Relaxed structures: amorphous B65Ba27Al8 oxide

A learned potential made each cell by melting and quenching, and DFT then relaxed it at 0 K.

A cell of the glass, with its volume free (Al3B27Ba11O56), relaxed in r2SCAN+rVV10:
97
Lattice="10.9128 0 0 0 10.9128 0 0 0 10.9128" pbc="T T T"
B 5.99 0.176 0.095
B 0.54 9.943 0.074
O 6.679 2.797 0.225
Ba 8.264 5.074 0.19
B 9.549 8.484 0.214
O 8.235 8.286 0.505
O 2.035 2.35 0.623
O 10.21 9.664 0.62
O 0.01 4.824 0.767
O 5.268 0.948 0.941
B 1.661 1.111 1.031
O 1.092 7.004 1.027
B 5.904 2.276 1.407
B 0.532 5.822 1.445
Ba 3.204 4.829 1.599
O 6.212 8.18 1.719
O 4.925 3.164 1.843
B 7.658 8.021 1.776
B 5.103 8.676 2.06
O 1.694 0.624 2.286
O 8.643 3.345 2.374
O 8.018 6.719 2.373
O 4.076 9.283 2.417
O 6.797 1.86 2.495
B 8.172 2.081 2.469
O 9.004 0.981 2.59
O 0.784 5.562 2.889
O 8.307 8.812 2.915
Ba 0.101 2.744 3.21
Ba 1.404 9.112 3.226
O 4.439 6.172 3.312
O 10.199 7.332 3.285
B 8.738 7.469 3.431
Al 8.686 10.462 3.547
B 10.676 6.106 3.637
Ba 6.493 4.516 3.682
Ba 4.575 0.725 3.774
O 7.186 10.729 4.435
O 10.079 5.356 4.613
B 4.27 6.622 4.559
O 10.066 10.169 4.561
O 8.338 7.032 4.759
O 3.442 7.738 4.781
B 8.831 5.778 5.15
O 2.737 9.929 5.348
O 5.85 2.582 5.428
O 9.805 2.239 5.478
O 4.904 5.977 5.625
B 3.47 8.838 5.632
O 1.23 2.199 5.769
O 3.541 2.306 5.822
B 7.045 10.549 5.774
O 8.086 4.959 5.875
B 10.862 1.736 6.116
B 4.787 2.84 6.192
O 5.732 10.484 6.217
Al 9.808 10.304 6.272
B 2.365 2.161 6.578
O 2.396 5.089 6.613
O 0.999 7.02 6.63
O 8.1 10.498 6.643
O 4.21 8.765 6.809
B 1.234 5.664 6.903
O 10.738 0.703 7.043
Al 4.063 5.271 7.001
B 10.744 7.627 7.049
O 10.62 8.959 7.048
Ba 7.957 2.664 7.152
O 4.834 3.684 7.303
B 5.142 9.748 7.266
O 0.209 4.915 7.481
O 9.71 6.838 7.507
Ba 7.007 6.814 7.561
O 2.331 1.901 7.892
B 9.917 5.5 7.88
Ba 1.955 10.122 8.023
O 4.535 6.248 8.321
O 6.065 9.098 8.287
O 4.557 10.666 8.425
O 9.008 4.843 8.574
B 5.402 9.863 9.195
Ba 0.323 3.062 9.597
O 1.414 6.707 9.552
Ba 4.084 2.503 9.726
O 2.549 4.598 9.722
B 4.82 6.253 9.68
O 8.641 2.392 9.835
B 2.519 5.935 9.841
O 6.048 6.009 10.121
O 7.151 0.598 10.4
O 10.231 7.537 10.423
B 7.574 1.941 10.466
O 3.671 6.526 10.467
O 1.291 8.927 10.473
O 5.459 9.9 10.549
B 0.79 7.518 10.556
O 1.041 0.311 10.877

A cell of the glass, with its volume free (Al4B28Ba12O60), relaxed in r2SCAN+rVV10:
104
Lattice="11.2495 0 0 0 11.2495 0 0 0 11.2495" pbc="T T T"
O 8.877 3.936 0.23
O 0.905 8.275 0.294
Ba 10.191 6.089 0.476
B 6.397 1.894 0.623
O 9.67 1.753 0.834
O 5.154 2.349 0.808
B 8.745 2.726 0.813
O 4.956 10.506 0.898
O 10.135 9.356 1.006
O 1.366 3.027 1.052
B 0.245 9.223 1.081
Ba 6.117 5.109 1.219
O 3.475 5.462 1.155
Ba 2.79 0.871 1.279
O 7.435 2.443 1.479
O 8.039 6.656 1.909
O 1.175 5.245 1.979
O 0.94 9.943 1.982
B 2.567 5.525 2.092
B 1.071 3.716 2.174
B 4.948 9.993 2.183
Ba 8.858 11.227 2.446
O 3.849 9.527 2.802
O 6.222 10.005 2.784
B 8.415 7.266 3.014
O 0.782 3.349 3.424
O 7.949 8.56 3.382
B 6.594 8.815 3.425
O 2.896 5.765 3.457
O 4.065 1.234 3.578
Al 1.058 10.289 3.676
O 1.821 0.566 3.871
O 5.073 4.747 3.859
O 9.336 6.745 3.916
O 5.686 7.998 3.973
Ba 6.161 2.341 4.084
B 3.824 5.044 4.195
B 3.037 1.018 4.4
Al 4.062 8.775 4.418
O 10.716 10.475 4.371
Ba 0.514 5.61 4.681
O 1.932 9.197 4.769
O 8.147 0.702 4.92
O 9.684 3.845 4.997
B 9.3 7.468 5.173
O 10.408 8.287 5.31
O 3.247 4.706 5.46
B 10.361 9.716 5.531
O 4.552 10.02 5.54
B 8.598 3.876 5.608
O 3.696 7.469 5.573
Ba 0.073 1.797 5.674
B 8.086 10.873 5.7
O 2.999 1.273 5.766
B 5.56 10.758 5.992
O 7.439 3.837 6.113
Ba 6.052 6.182 6.055
O 8.387 7.201 6.076
B 1.585 9.27 6.097
O 6.869 10.257 6.082
O 9.192 10.174 6.215
O 5.381 0.81 6.402
O 4.595 2.968 6.436
B 3.575 3.854 6.489
O 0.408 9.893 6.57
B 4.103 1.507 6.67
B 3.476 7.961 6.821
O 0.534 4.109 6.906
O 2.364 8.767 7.08
B 1.58 4.663 7.455
O 2.808 3.965 7.632
O 4.327 7.696 7.838
O 1.681 6.012 7.866
O 1.397 0.733 8.001
O 3.753 1.348 8.064
O 9.374 1.663 8.177
Ba 7.867 8.587 8.249
Ba 6.762 2.336 8.332
Al 0.533 10.509 8.315
O 6.769 6.195 8.532
B 9.183 0.424 8.676
B 2.525 1.185 8.693
O 10.178 10.758 8.888
O 7.877 11.246 9.029
B 1.461 6.173 9.213
B 5.96 5.58 9.406
Al 3.991 7.632 9.543
O 1.242 9.568 9.58
O 2.152 7.357 9.741
O 5.997 4.263 9.792
O 2.37 1.522 9.994
O 0.833 5.309 9.979
Ba 11.079 2.608 10.082
O 4.924 6.296 10.1
O 6.159 10.076 10.112
B 1.424 8.479 10.293
Ba 3.449 3.85 10.436
O 9.202 8.175 10.389
B 7.301 10.983 10.368
O 4.08 9.031 10.532
O 6.848 1.031 10.891
B 5.077 9.858 10.905
B 9.166 9.239 11.168
O 8.28 10.3 11.244

A cell of the glass, with its volume free (Al3B27Ba11O56), relaxed in r2SCAN+rVV10:
97
Lattice="10.979 0 0 0 10.979 0 0 0 10.979" pbc="T T T"
O 2.038 3.277 0.079
O 9.494 9.774 0.166
O 5.928 1.796 0.365
Ba 6.932 4.733 0.364
Ba 5.359 8.255 0.422
O 1.913 8.855 0.65
B 2.633 10.139 0.645
O 9.238 1.122 0.708
O 1.771 0.287 1.045
B 6.273 0.544 0.956
O 7.493 7.193 1.103
O 3.299 6.516 1.371
O 3.859 10.15 1.436
B 9.467 9.442 1.506
Ba 0.095 4.26 1.609
B 8.608 6.991 1.827
Al 2.246 7.811 2.006
O 9.485 8.164 1.963
B 9.311 0.825 2.056
O 6.578 0.172 2.161
B 3.721 5.509 2.151
B 1.82 0.713 2.36
O 8.99 5.838 2.412
O 9.546 10.47 2.429
O 5.055 5.445 2.52
O 0.932 6.795 2.619
O 0.959 1.716 2.747
O 2.842 4.582 2.734
B 3.643 10.014 2.877
O 9.306 1.775 3.014
O 3.166 8.678 3.2
O 2.665 0.134 3.286
B 6.2 10.708 3.494
O 4.876 10.24 3.639
B 5.4 4.714 3.703
B 3.273 3.781 3.808
B 0.927 6.318 3.887
Al 10.753 1.597 4.028
O 4.63 3.572 3.962
O 7.217 9.684 4.004
O 0.445 5.088 4.215
O 6.32 5.19 4.48
O 6.562 0.702 4.598
O 2.452 3.213 4.698
Ba 5.573 7.752 4.826
Ba 9.895 8.739 4.775
Ba 8.673 4.746 4.903
O 1.288 7.152 4.929
O 0 0.162 4.998
B 7.442 10.668 5.016
O 10.615 2.839 5.226
Al 1.007 3.883 5.413
O 3.439 6.175 5.465
Ba 4.06 1.035 5.597
B 2.403 6.957 5.72
O 8.18 7.087 5.924
O 8.284 10.559 6.017
B 0.968 10.956 5.966
O 1.293 9.592 6.109
O 1.483 0.936 6.728
O 4.529 9.617 6.72
O 7.736 3.282 6.855
O 1.3 4.471 7.011
O 2.366 7.656 6.956
B 8.72 7.346 7.146
B 1.88 8.912 7.123
Ba 9.439 1.409 7.224
O 9.97 7.821 7.351
O 5.863 7.819 7.542
B 4.855 8.785 7.683
O 3.815 2.622 8.149
B 7.322 3.568 8.063
Ba 3.745 5.445 8.124
B 0.659 4.797 8.19
O 7.969 7.022 8.34
O 5.953 3.649 8.411
O 10.37 4.135 8.351
O 1.935 9.468 8.404
B 5.087 2.568 8.486
B 6.602 7.069 8.511
O 5.693 1.335 8.905
O 4.178 8.733 8.936
O 1.212 5.596 9.099
O 8.168 3.742 9.175
B 3.068 9.51 9.195
Ba 1.634 1.377 9.294
B 9.438 4.347 9.367
O 5.961 6.469 9.514
O 10.115 0.481 9.552
Ba 10.601 7.582 9.782
B 5.959 1.008 10.162
O 3.092 10.405 10.204
O 9.626 5.016 10.501
B 9.63 0.156 10.731
O 6.36 10.757 10.71
O 4.292 4.349 10.787
B 3.177 3.806 10.954

A cell of the glass, with its volume free (Al3B27Ba11O56), relaxed in r2SCAN+rVV10:
97
Lattice="10.8493 0 0 0 10.8493 0 0 0 10.8493" pbc="T T T"
Al 10.613 2.497 0.081
Ba 7.306 6.584 0.245
B 4.85 10.439 0.235
O 4.317 0.9 0.331
O 8.862 2.31 0.539
B 8.733 0.729 0.607
O 6.057 10.155 0.744
O 10.209 0.43 0.756
O 4.699 3.149 0.979
B 5.003 1.816 1.13
O 7.023 3.819 1.088
O 1.04 6.538 1.23
B 5.687 4.12 1.324
O 0.855 2.7 1.408
O 8.039 0.272 1.755
O 5.324 5.283 1.841
O 9.647 5.848 1.845
B 0.102 10.643 1.766
B 6.578 0.054 1.869
O 5.931 1.396 2.015
B 0.007 6.426 2.126
B 1.536 1.829 2.233
O 1.184 0.461 2.27
O 10.662 9.42 2.272
Ba 2.81 4.68 2.617
O 4.861 8.411 2.665
O 7.917 7.181 2.814
O 2.572 8.797 2.787
B 8.66 6.061 2.9
O 2.522 2.201 3.043
B 3.61 7.969 3.128
O 6.352 10.225 3.118
Ba 8.381 2.569 3.238
Al 0.949 8.511 3.326
O 0.222 6.906 3.405
B 5.682 9.096 3.541
O 8.469 5.061 3.79
O 3.462 6.876 3.905
Ba 8.562 9.394 4.15
Ba 6.022 6.079 4.518
Ba 3.025 0.248 4.563
O 4.506 3.778 4.788
O 5.876 8.707 4.807
O 1.012 8.968 5.005
O 10.122 2.486 5.111
O 0.068 0.251 5.213
B 5.326 2.901 5.259
O 6.77 2.902 5.313
O 1.704 4.517 5.393
O 7.466 0.527 5.665
B 6.617 1.49 5.691
B 10.374 1.387 5.812
O 5.164 1.571 5.847
B 2.137 3.431 5.894
Ba 9.817 4.914 5.947
B 0.375 9.856 5.926
O 8.468 7.466 6.165
Ba 2.462 6.991 6.338
O 2.455 2.37 6.502
O 9.925 9.312 6.452
B 9.621 7.949 6.614
O 3.551 9.583 6.862
O 4.902 6.456 6.958
O 1.233 10.112 7.113
O 10.173 1.257 7.198
O 10.634 7.202 7.229
Ba 6.137 9.026 7.334
B 2.528 10.066 7.555
O 9.498 3.343 8.138
B 10.168 2.153 8.231
B 5.137 6.212 8.268
O 0.86 5.446 8.368
B 10.562 6.445 8.52
Ba 4.284 2.182 8.639
O 9.339 5.688 8.622
O 6.271 0.404 8.735
O 4.341 5.08 8.855
O 2.686 10.582 8.886
O 5.955 6.915 9.05
Ba 10.388 9.972 9.079
B 9.325 4.384 9.176
O 10.824 1.732 9.36
B 1.005 4.599 9.43
B 3.194 5.37 9.541
B 7.092 0.958 9.619
O 10.799 7.331 9.617
O 2.303 4.274 9.811
O 2.835 6.613 9.906
O 8.233 4.218 10.029
B 2.829 9.718 9.979
O 6.816 2.253 10.08
O 10.723 4.161 10.099
O 8.229 0.311 10.167
O 1.743 9.093 10.481
O 4.086 9.499 10.479
Al 1.403 7.363 10.59
B 7.703 3.148 10.806

A cell of the glass, with its volume free (Al4B28Ba12O60), relaxed in r2SCAN+rVV10:
104
Lattice="11.085 0 0 0 11.085 0 0 0 11.085" pbc="T T T"
B 9.496 9.151 -0.001
O 4.483 8.999 0.103
Ba 10.258 1.034 0.25
B 7.628 7.44 0.154
O 1.225 9.324 0.266
O 6.853 9.588 0.348
B 5.507 10.09 0.304
O 6.023 2.844 0.705
O 1.084 3.546 0.721
Ba 4.708 6.515 0.848
O 5.285 0.007 1.315
O 2.134 6.983 1.321
O 9.418 9.675 1.267
O 7.404 7.211 1.533
Ba 2.9 1.286 1.726
Al 6.294 1.423 1.715
Al 7.789 10.124 1.742
B 1.457 4.309 1.782
Al 1.774 8.793 1.825
O 7.893 0.797 1.951
O 9.324 5.94 1.962
B 1.072 6.719 2.127
O 0.568 5.377 2.24
O 2.624 4.151 2.398
B 8.452 6.916 2.394
O 0.481 0.987 2.669
O 9.858 3.68 2.694
O 2.713 9.924 2.658
B 10.16 5.113 2.756
O 0.537 7.784 2.755
O 5.475 1.721 3.244
O 7.229 9.569 3.293
B 0.149 0.157 3.56
O 8.532 7.524 3.583
O 3.634 6.43 3.793
B 4.686 2.49 4.045
Al 3.291 4.696 3.957
O 4.844 3.859 4.12
B 9.618 3.864 4.082
B 7.497 8.434 4.141
O 10.058 5.214 4.219
Ba 4.724 10.177 4.179
O 10.709 10.491 4.422
O 3.497 1.883 4.514
O 6.332 7.679 4.63
B 2.856 7.124 4.657
Ba 8.277 0.565 4.813
O 9.053 3.119 5.017
O 2.306 3.89 5.14
O 1.725 6.465 5.133
O 3.091 8.373 5.15
B 2.42 2.528 5.281
Ba 10.495 7.918 5.342
O 7.945 8.901 5.511
O 6.059 1.674 5.853
Ba 6.715 4.437 6.015
B 6.797 8.06 5.966
O 1.628 1.816 6.064
B 2.575 8.946 6.365
B 1.833 6.076 6.47
O 5.785 8.964 6.605
O 7.178 6.954 6.855
O 1.4 8.754 6.894
O 3.587 9.776 6.913
O 3.172 6.157 6.953
B 6.205 1.549 7.165
Ba 10.695 3.565 7.241
O 0.788 5.783 7.205
O 9.159 11.074 7.319
B 4.718 9.108 7.425
B 8.412 6.551 7.497
O 7.199 2.345 7.803
O 8.514 5.209 7.756
O 9.344 7.477 7.805
B 10.176 0.419 7.93
O 5.487 0.682 7.965
B 3.454 5.481 8.101
Ba 2.719 1.076 8.237
O 3.985 4.207 8.185
O 0.055 1.019 8.473
O 4.754 8.69 8.723
Ba 7.603 9.27 8.723
B 7.772 1.941 9.034
Ba 0.589 7.557 9.18
B 5.672 0.81 9.423
O 3.11 5.806 9.41
O 8.895 2.501 9.474
B 3.423 4.309 9.59
O 2.785 9.731 9.606
O 7.086 0.965 9.746
O 2.196 3.538 9.714
B 4.167 9.426 9.833
O 4.859 1.965 9.867
O 0.08 4.697 9.949
O 9.932 9.814 10.008
O 5.149 10.678 10.01
O 6.831 6.869 10.342
B 1.089 3.997 10.425
Ba 8.612 4.848 10.388
B 1.917 10.241 10.602
O 1.765 0.484 10.716
O 4.378 4.116 10.661
B 5.126 2.953 10.77
O 8.931 7.853 10.846

A cell of the glass, with its volume free (Al3B27Ba11O56), relaxed in r2SCAN+rVV10:
97
Lattice="11.0166 0 0 0 11.0166 0 0 0 11.0166" pbc="T T T"
B 8.913 3.009 0.126
O 9.205 10.382 0.125
O 8.687 1.654 0.227
O 2.253 0.322 0.47
O 6.9 7.662 0.633
B 8.283 7.879 0.64
O 0.849 2.744 1.203
O 8.792 3.754 1.283
B 3.161 0.414 1.552
Ba 0.262 9.242 1.633
O 4.296 10.702 1.568
O 8.872 8.3 1.779
Ba 7.016 10.78 1.768
O 1.099 6.454 2.021
O 2.796 8.176 2.106
O 7.173 2.472 2.443
B 8.449 2.904 2.352
B 2.285 6.957 2.404
O 2.756 1.156 2.663
Al 1.191 1.972 2.708
Ba 5.841 6.295 2.798
O 0.017 0.693 3.032
O 8.34 6.381 3.133
O 9.472 2.493 3.167
B 8.553 7.752 3.167
B 9.731 1.046 3.309
B 6.075 2.674 3.357
O 3.125 6.176 3.362
O 8.757 0.233 3.635
O 5.691 3.954 3.563
O 7.371 8.547 3.66
O 5.531 1.592 3.925
Ba 10.545 5.41 3.857
O 9.807 8.141 3.945
O 1.22 3.073 4.088
Ba 4.21 10.336 4.23
B 3.113 6.907 4.538
B 7.403 9.301 4.84
Ba 3.789 3.359 5.113
O 1.925 7.218 5.072
O 4.326 7.394 5.067
B 9.713 8.669 5.209
O 6.455 10.147 5.175
B 0.628 2.734 5.284
O 10.565 3.43 5.732
O 8.515 9.139 5.701
O 1.22 1.734 6.019
Ba 7.825 1.273 6.082
O 10.762 8.705 6.062
O 2.387 9.816 6.053
B 4.96 6.794 6.196
Al 1.421 8.373 6.253
O 4.741 5.516 6.457
O 9.946 5.538 6.467
O 1.236 4.785 6.73
B 10.802 4.393 6.83
O 7.771 6.421 6.795
O 3.822 0.372 6.953
B 0.538 0.925 6.973
O 5.366 2.165 7.036
O 5.769 7.654 6.957
B 2.568 10.809 6.962
O 10.27 0.74 7.067
B 9.03 6.087 7.29
B 7.037 7.426 7.421
B 4.408 1.463 7.613
O 1.511 0.214 7.752
B 2.026 4.863 7.823
O 8.18 3.376 7.916
O 1.637 8.008 7.911
O 2.998 3.85 7.984
O 10.558 3.884 8.146
O 7.675 10.994 8.425
Ba 5.852 4.318 8.506
O 7.573 8.027 8.537
B 9.291 3.565 8.603
O 9.331 6.374 8.597
Ba 10.027 9.64 8.572
O 3.836 1.824 8.849
O 1.967 5.81 8.815
B 2.867 2.802 8.899
B 1.6 7.195 8.986
B 6.829 10.588 9.263
B 8.306 7.022 9.394
O 1.892 2.823 9.801
O 7.264 6.102 9.883
O 9.285 3.652 10.031
O 5.989 10.264 10.146
O 1.327 7.621 10.225
O 10.786 0.901 10.289
O 9.001 7.642 10.52
B 6.345 6.691 10.746
Ba 3.789 8.865 10.767
B 9.583 0.613 10.875
Al 1.218 1.649 10.902
Ba 0.376 5.125 10.883
O 5.07 6.375 10.855
